Relaxed surfaces of Y3Pd2 (R-3)

Miller indices refer to the conventional cell with roughly a = 8.8 Å, c = 16.6 Å. A slab's termination, or an adsorbate's site, needn't be the most stable one. Unless it was free, the lattice is the bulk crystal's, which may come from another functional.

A (10-11) slab with O added as an adsorbate (1 O, 12 Pd and 18 Y atoms), relaxed in RPBE with the first 15 atoms held:
31
Lattice="7.5861 0 0 -2.3653 7.208 0 0 0 28.0402" pbc="T T F"
Pd 6.064 1.969 6.523
Y 1.583 7.191 6.673
Y 3.875 3.836 7.083
Y -2.224 7.137 7.815
Y 0.163 3.844 8.142
Pd 2.405 1.718 8.315
Pd 2.677 5.818 8.795
Y 5.259 1.675 9.334
Pd 5.367 4.766 9.508
Pd 0.438 1.68 10.405
Y 0.283 6.73 10.436
Y 2.704 3.546 10.71
Y 4.285 6.647 11.662
Y -1.112 3.661 12.034
Pd 4.307 1.253 12.159
Pd 3.759 3.879 13.38
Y 1.591 1.497 13.484
Y 1.415 5.706 13.866
Y 5.406 1.56 14.858
Pd 0.029 3.481 15.082
Y 5.387 5.602 15.082
Pd 2.686 0.412 15.99
Y 2.732 3.474 16.237
Pd 2.918 6.472 16.703
Pd 5.717 3.325 17.129
Y 0.431 1.088 17.693
Y 0.165 5.327 17.916
Y 4.245 1.354 18.426
Y 4.252 5.207 18.841
O -1.551 6.407 18.786
Pd 2.029 3.213 19.009

A (10-11) slab with CO added as an adsorbate (1 C, 1 O, 12 Pd and 18 Y atoms), relaxed in RPBE with the first 15 atoms held:
32
Lattice="7.5861 0 0 -2.3653 7.208 0 0 0 28.0402" pbc="T T F"
Pd 6.064 1.969 6.523
Y 1.583 7.191 6.673
Y 3.875 3.836 7.083
Y -2.224 7.137 7.815
Y 0.163 3.844 8.142
Pd 2.405 1.718 8.315
Pd 2.677 5.818 8.795
Y 5.259 1.675 9.334
Pd 5.367 4.766 9.508
Pd 0.438 1.68 10.405
Y 0.283 6.73 10.436
Y 2.704 3.546 10.71
Y 4.285 6.647 11.662
Y -1.112 3.661 12.034
Pd 4.307 1.253 12.159
Pd 3.801 3.887 13.381
Y 1.584 1.522 13.46
Y 1.432 5.676 13.845
Y 5.417 1.52 14.846
Pd 0.019 3.458 15.09
Y 5.434 5.626 15.135
Pd 2.696 0.458 15.857
Y 2.796 3.497 16.224
Pd 2.878 6.479 16.641
Pd 5.652 3.185 17.137
Y 0.424 1.168 17.745
Y 0.185 5.214 17.837
Y 3.959 1.164 18.551
Y 4.4 5.265 18.821
Pd 2.088 3.376 18.996
C -1.391 6.48 19.086
O -0.194 7.201 19.086

A (10-11) slab with CO added as an adsorbate (1 C, 1 O, 12 Pd and 18 Y atoms), relaxed in RPBE with the first 15 atoms held:
32
Lattice="7.5861 0 0 -2.3653 7.208 0 0 0 28.0402" pbc="T T F"
Pd 6.064 1.969 6.523
Y 1.583 7.191 6.673
Y 3.875 3.836 7.083
Y -2.224 7.137 7.815
Y 0.163 3.844 8.142
Pd 2.405 1.718 8.315
Pd 2.677 5.818 8.795
Y 5.259 1.675 9.334
Pd 5.367 4.766 9.508
Pd 0.438 1.68 10.405
Y 0.283 6.73 10.436
Y 2.704 3.546 10.71
Y 4.285 6.647 11.662
Y -1.112 3.661 12.034
Pd 4.307 1.253 12.159
Pd 3.815 3.902 13.384
Y 1.606 1.54 13.475
Y 1.434 5.65 13.834
Y 5.36 1.489 14.856
Pd 0.003 3.431 15.098
Y 5.468 5.648 15.126
Pd 2.708 0.404 15.892
Y 2.853 3.529 16.235
Pd 2.991 6.511 16.774
Pd 5.59 3.169 17.17
Y 0.286 1.294 17.683
Y 0.262 5.165 17.733
Y 3.767 1.049 18.548
Y 4.613 5.329 18.89
C -0.917 6.636 18.916
Pd 2.207 3.374 18.977
O 0.373 0.051 19.557

A (10-11) slab (12 Pd and 18 Y atoms), relaxed in RPBE with the first 15 atoms held:
30
Lattice="7.5861 0 0 -2.3653 7.208 0 0 0 28.0402" pbc="T T F"
Pd 6.064 1.969 6.523
Y 1.583 7.191 6.673
Y 3.875 3.836 7.083
Y -2.224 7.137 7.815
Y 0.163 3.844 8.142
Pd 2.405 1.718 8.315
Pd 2.677 5.818 8.795
Y 5.259 1.675 9.334
Pd 5.367 4.766 9.508
Pd 0.438 1.68 10.405
Y 0.283 6.73 10.436
Y 2.704 3.546 10.71
Y 4.285 6.647 11.662
Y -1.112 3.661 12.034
Pd 4.307 1.253 12.159
Pd 3.772 3.89 13.379
Y 1.603 1.484 13.506
Y 1.428 5.698 13.877
Y 5.378 1.593 14.829
Pd 0.057 3.46 15.144
Y 5.434 5.617 15.102
Pd 2.721 0.375 16.032
Y 2.825 3.464 16.207
Pd 3.048 6.526 16.747
Pd 5.676 3.427 17.229
Y 0.335 1.297 17.395
Y 0.36 5.214 17.727
Y 4.209 1.304 18.459
Y 4.129 5.162 18.867
Pd 2.019 3.171 19.02
